Relaxed surfaces of BaCs2Nb2O7 (Fmm2)

Miller indices refer to the conventional cell with roughly a = 23.9 Å, b = 5.8 Å, c = 5.8 Å. A slab's termination, or an adsorbate's site, needn't be the most stable one. Unless it was free, the lattice is the bulk crystal's, which may come from another functional.

A (100) slab (BaCs2Nb2O7), relaxed in r2SCAN:
12
Lattice="4.1112 0 0 -0.0125 4.1111 0 0 0 25.4501" pbc="T T F"
Cs -0.006 4.104 8.183
O 2.006 2.099 8.779
Nb 2.128 1.977 10.604
O 2.022 0.06 10.748
O 4.045 2.089 10.748
O 1.984 2.121 12.725
Ba 0.016 4.083 12.725
O 2.022 0.06 14.702
O 4.045 2.089 14.702
Nb 2.128 1.977 14.846
O 2.006 2.099 16.671
Cs -0.006 4.104 17.267
